Relaxed structures: Fm-3m NaCl(100) on P42/mmc PtS(101)

8 cells of NaCl(100) on 5 of PtS(101), with [011] along [1-1-1]; the film is strained by +0.2% and −1.0% in the plane and +0.4% along its normal. The learned potential PET-MAD placed the film on the substrate, for up to three pairs of terminations. DFT then relaxed up to 6 Å on each side of the interface, with the rest of the substrate held and the rest of the film rigid, and the same atoms of each slab alone.

The interface (56 Cl, 56 Na, 80 Pt and 80 S atoms), relaxed in r2SCAN+rVV10:
272
Lattice="3.4764 7.0396 0 -13.9058 7.0396 0 0 0 56" pbc="T T F"
S -3.477 3.448 6.966
S 0 3.448 6.966
S -10.43 10.487 6.966
S -6.953 10.487 6.966
S -3.477 10.487 6.966
Pt -1.739 2.14 7.758
Pt -10.427 5.553 7.774
Pt -6.95 5.553 7.774
Pt -3.474 5.553 7.774
Pt 0.003 5.553 7.774
Pt -12.168 9.18 7.758
Pt -8.692 9.18 7.758
Pt -5.215 9.18 7.758
Pt -1.739 9.18 7.758
Pt -10.427 12.593 7.774
S 0.001 0.762 8.422
S -10.429 7.801 8.422
S -6.952 7.801 8.422
S -3.476 7.801 8.422
S 0.001 7.801 8.422
S -6.951 5.122 9.977
S -3.475 5.122 9.977
S 0.002 5.122 9.977
S -10.428 12.161 9.977
S -6.951 12.161 9.977
Pt 0 0.27 10.696
Pt -5.213 3.781 10.692
Pt -1.736 3.781 10.692
Pt 1.74 3.781 10.692
Pt -10.429 7.31 10.696
Pt -6.953 7.31 10.696
Pt -3.476 7.31 10.696
Pt 0 7.31 10.696
Pt -8.689 10.821 10.692
Pt -5.213 10.821 10.692
S -3.475 2.452 11.453
S 0.002 2.452 11.453
S -10.428 9.491 11.453
S -6.951 9.491 11.453
S -3.475 9.491 11.453
S -10.429 6.826 12.959
S -6.953 6.826 12.959
S -3.476 6.826 12.959
S 0 6.826 12.959
S -10.429 13.865 12.959
Pt -3.476 1.975 13.714
Pt 0 1.975 13.714
Pt -8.691 5.495 13.714
Pt -5.215 5.495 13.714
Pt -1.738 5.495 13.714
Pt 1.738 5.495 13.714
Pt -10.429 9.015 13.714
Pt -6.953 9.015 13.714
Pt -3.476 9.015 13.714
Pt -8.691 12.535 13.714
S -6.953 4.164 14.47
S -3.476 4.164 14.47
S 0 4.164 14.47
S -10.429 11.204 14.47
S -6.953 11.204 14.47
S 0 1.503 15.982
S -10.429 8.543 15.982
S -6.953 8.543 15.982
S -3.476 8.543 15.982
S 0 8.543 15.982
Pt -6.953 3.692 16.737
Pt -3.476 3.692 16.737
Pt 0 3.692 16.737
Pt -12.168 7.212 16.737
Pt -8.691 7.212 16.737
Pt -5.215 7.212 16.737
Pt -1.738 7.212 16.737
Pt 1.738 7.212 16.737
Pt -10.429 10.732 16.737
Pt -6.953 10.732 16.737
S -10.429 5.881 17.493
S -6.953 5.881 17.493
S -3.476 5.881 17.493
S 0 5.881 17.493
S -10.429 12.921 17.493
S -3.476 3.22 19.004
S 0 3.22 19.004
S -10.429 10.259 19.004
S -6.953 10.259 19.004
S -3.476 10.259 19.004
Pt -1.738 1.889 19.76
Pt -10.429 5.409 19.76
Pt -6.953 5.409 19.76
Pt -3.476 5.409 19.76
Pt 0 5.409 19.76
Pt -12.168 8.929 19.76
Pt -8.691 8.929 19.76
Pt -5.215 8.929 19.76
Pt -1.738 8.929 19.76
Pt -10.429 12.448 19.76
S 0 0.558 20.516
S -10.429 7.598 20.516
S -6.953 7.598 20.516
S -3.476 7.598 20.516
S 0 7.598 20.516
S -6.953 4.937 22.027
S -3.476 4.937 22.027
S 0 4.937 22.027
S -10.429 11.976 22.027
S -6.953 11.976 22.027
Pt 0 0.086 22.783
Pt -5.215 3.606 22.783
Pt -1.738 3.606 22.783
Pt 1.738 3.606 22.783
Pt -10.429 7.126 22.783
Pt -6.953 7.126 22.783
Pt -3.476 7.126 22.783
Pt 0 7.126 22.783
Pt -8.691 10.645 22.783
Pt -5.215 10.646 22.783
S -3.476 2.275 23.539
S 0 2.275 23.539
S -10.429 9.315 23.539
S -6.953 9.315 23.539
S -3.476 9.315 23.539
S -10.438 6.638 25.057
S 0.012 6.647 25.058
S -6.969 6.665 25.069
S -3.48 6.66 25.058
S -10.419 13.682 25.058
Pt -3.491 1.813 25.797
Pt 0.005 1.804 25.796
Pt -1.736 5.323 25.846
Pt -10.438 8.831 25.803
Pt -6.945 8.862 25.829
Pt -3.476 8.861 25.805
Pt -8.703 5.34 25.898
Pt 1.754 5.328 25.88
Pt -5.233 5.351 25.887
Pt -8.688 12.367 25.901
S -3.501 3.989 26.546
S -6.969 3.993 26.644
S 0.021 3.974 26.578
S -10.419 10.998 26.628
S -6.954 11.02 26.654
S -0.052 1.275 28.029
S -10.476 8.285 28.029
S -3.47 8.329 28.025
S 0.042 8.355 28.039
S -6.925 8.352 28.082
Pt -12.207 6.896 28.619
Pt -5.197 6.925 28.635
Pt 1.713 6.889 28.563
Pt -3.229 3.529 28.724
Pt -8.69 6.968 28.671
Pt -1.722 7.001 28.675
Pt -0.251 3.518 28.766
Pt -10.62 10.447 28.811
Pt -3.427 10.487 28.839
Pt -6.843 10.574 28.875
S -3.425 5.662 29.432
S -10.506 12.637 29.448
S -10.436 5.713 29.49
S -6.942 5.655 29.518
S -0.019 5.658 29.476
Cl -1.426 3.191 30.994
Cl -11.333 9.599 31.095
Cl -3.093 9.502 31.154
Na -0.511 0.733 31.316
Cl -6.481 10.267 31.291
Na -5.747 7.741 31.48
Na -2.154 6.529 31.83
Na 1.531 4.944 31.941
Na -10.86 6.819 31.984
Na -4.013 2.94 32.088
Na -7.444 4.83 32.172
Na -8.965 10.103 32.199
Cl -8.326 7.39 32.439
Cl 0.368 7.406 32.393
Cl -4.688 5.53 32.526
Cl -9.729 12.752 32.598
Cl 1.294 4.649 34.905
Cl -3.919 2.944 35.021
Cl -7.412 4.643 35.003
Cl -2.137 6.467 35.02
Cl -9.124 10.012 35.045
Cl -0.405 1.259 35.085
Na -1.315 3.826 35.127
Na -4.782 5.625 35.13
Cl -10.806 6.499 35.085
Na 0.486 7.348 35.055
Na -8.199 7.36 35.089
Cl -5.615 8.285 35.062
Na -11.72 9.1 35.148
Na -3.033 9.077 35.135
Na -6.531 10.872 35.138
Na -9.991 12.69 35.169
Na -0.418 1.198 37.868
Na -3.895 2.958 37.868
Cl -1.287 3.838 37.868
Na -7.371 4.718 37.868
Na 1.32 4.718 37.868
Cl -4.764 5.598 37.868
Na -10.848 6.478 37.868
Na -2.156 6.478 37.868
Cl -8.24 7.358 37.868
Cl 0.451 7.358 37.868
Na -5.633 8.238 37.868
Cl -11.717 9.118 37.868
Cl -3.026 9.118 37.868
Na -9.109 9.998 37.868
Cl -6.502 10.878 37.868
Cl -9.978 12.638 37.868
Cl -0.418 1.198 40.654
Cl -3.895 2.958 40.654
Na -1.287 3.838 40.654
Cl -7.371 4.718 40.654
Cl 1.32 4.718 40.654
Na -4.764 5.598 40.654
Cl -10.848 6.478 40.654
Cl -2.156 6.478 40.654
Na -8.24 7.358 40.654
Na 0.451 7.358 40.654
Cl -5.633 8.238 40.654
Na -11.717 9.118 40.654
Na -3.026 9.118 40.654
Cl -9.109 9.998 40.654
Na -6.502 10.878 40.654
Na -9.978 12.638 40.654
Na -0.418 1.198 43.441
Na -3.895 2.958 43.441
Cl -1.287 3.838 43.441
Na -7.371 4.718 43.441
Na 1.32 4.718 43.441
Cl -4.764 5.598 43.441
Na -10.848 6.478 43.441
Na -2.156 6.478 43.441
Cl -8.24 7.358 43.441
Cl 0.451 7.358 43.441
Na -5.633 8.238 43.441
Cl -11.717 9.118 43.441
Cl -3.026 9.118 43.441
Na -9.109 9.998 43.441
Cl -6.502 10.878 43.441
Cl -9.978 12.638 43.441
Cl -0.415 1.2 46.213
Cl -3.892 2.96 46.213
Na -1.277 3.845 46.244
Cl -7.368 4.72 46.213
Cl 1.323 4.72 46.213
Na -4.754 5.605 46.244
Cl -10.845 6.48 46.213
Cl -2.154 6.48 46.213
Na -8.23 7.365 46.244
Na 0.461 7.365 46.244
Cl -5.63 8.24 46.213
Na -11.707 9.125 46.244
Na -3.015 9.125 46.244
Cl -9.107 10 46.213
Na -6.492 10.885 46.244
Na -9.968 12.645 46.244
Na -0.416 1.201 48.957
Na -3.893 2.961 48.957
Na -7.369 4.721 48.957
Na 1.322 4.721 48.957
Na -10.846 6.481 48.957
Na -2.155 6.481 48.957
Na -5.631 8.241 48.957
Na -9.107 10.001 48.957
Cl -1.286 3.839 49.064
Cl -4.762 5.599 49.064
Cl -8.239 7.359 49.064
Cl 0.453 7.359 49.064
Cl -11.715 9.119 49.064
Cl -3.024 9.119 49.064
Cl -6.5 10.879 49.064
Cl -9.977 12.639 49.064

The strained slab of Fm-3m NaCl(100) alone (56 Cl and 56 Na atoms), relaxed in r2SCAN+rVV10:
112
Lattice="3.4764 7.0396 0 -13.9058 7.0396 0 0 0 30.24" pbc="T T F"
Cl -1.281 3.827 6.714
Cl -4.758 5.587 6.721
Cl -8.233 7.348 6.715
Cl 0.457 7.346 6.714
Cl -11.709 9.108 6.713
Cl -3.021 9.108 6.712
Cl -6.496 10.869 6.715
Cl -9.973 12.627 6.718
Na -0.411 1.187 6.823
Na -3.89 2.952 6.824
Na -7.364 4.709 6.825
Na 1.327 4.71 6.825
Na -10.841 6.467 6.822
Na -2.151 6.468 6.825
Na -5.629 8.228 6.824
Na -9.101 9.989 6.824
Na -1.282 3.829 9.522
Na -4.758 5.587 9.528
Na -8.234 7.348 9.52
Na 0.457 7.348 9.519
Na -11.71 9.108 9.521
Na -3.021 9.108 9.521
Na -6.495 10.867 9.522
Na -9.975 12.629 9.528
Cl -0.412 1.189 9.559
Cl -3.889 2.946 9.558
Cl -7.367 4.708 9.562
Cl 1.324 4.708 9.56
Cl -10.843 6.468 9.559
Cl -2.151 6.468 9.558
Cl -5.628 8.228 9.559
Cl -9.104 9.987 9.561
Na -0.413 1.188 12.331
Na -3.889 2.948 12.331
Cl -1.282 3.828 12.331
Na -7.366 4.708 12.331
Na 1.325 4.708 12.331
Cl -4.758 5.587 12.331
Na -10.842 6.468 12.331
Na -2.151 6.467 12.331
Cl -8.235 7.347 12.331
Cl 0.456 7.347 12.331
Na -5.628 8.227 12.331
Cl -11.711 9.107 12.331
Cl -3.02 9.107 12.331
Na -9.104 9.987 12.331
Cl -6.497 10.867 12.331
Cl -9.973 12.627 12.331
Cl -0.413 1.188 15.118
Cl -3.889 2.948 15.118
Na -1.282 3.828 15.118
Cl -7.366 4.708 15.118
Cl 1.325 4.708 15.118
Na -4.758 5.587 15.118
Cl -10.842 6.468 15.118
Cl -2.151 6.467 15.118
Na -8.235 7.347 15.118
Na 0.456 7.347 15.118
Cl -5.628 8.227 15.118
Na -11.711 9.107 15.118
Na -3.02 9.107 15.118
Cl -9.104 9.987 15.118
Na -6.497 10.867 15.118
Na -9.973 12.627 15.118
Na -0.413 1.188 17.904
Na -3.889 2.948 17.904
Cl -1.282 3.828 17.904
Na -7.366 4.708 17.904
Na 1.325 4.708 17.904
Cl -4.758 5.587 17.904
Na -10.842 6.468 17.904
Na -2.151 6.467 17.904
Cl -8.235 7.347 17.904
Cl 0.456 7.347 17.904
Na -5.628 8.227 17.904
Cl -11.711 9.107 17.904
Cl -3.02 9.107 17.904
Na -9.104 9.987 17.904
Cl -6.497 10.867 17.904
Cl -9.973 12.627 17.904
Cl -0.41 1.19 20.677
Cl -3.886 2.95 20.677
Na -1.272 3.835 20.708
Cl -7.363 4.709 20.677
Cl 1.328 4.709 20.677
Na -4.748 5.595 20.708
Cl -10.839 6.469 20.677
Cl -2.148 6.469 20.677
Na -8.225 7.355 20.708
Na 0.467 7.355 20.708
Cl -5.625 8.229 20.677
Na -11.701 9.115 20.708
Na -3.01 9.115 20.708
Cl -9.101 9.989 20.677
Na -6.486 10.875 20.708
Na -9.963 12.634 20.708
Na -0.411 1.191 23.421
Na -3.887 2.95 23.421
Na -7.364 4.71 23.421
Na 1.327 4.71 23.421
Na -10.84 6.47 23.421
Na -2.149 6.47 23.421
Na -5.626 8.23 23.421
Na -9.102 9.99 23.421
Cl -1.28 3.829 23.528
Cl -4.757 5.589 23.528
Cl -8.233 7.348 23.528
Cl 0.458 7.348 23.528
Cl -11.71 9.108 23.528
Cl -3.019 9.108 23.528
Cl -6.495 10.868 23.528
Cl -9.972 12.628 23.528
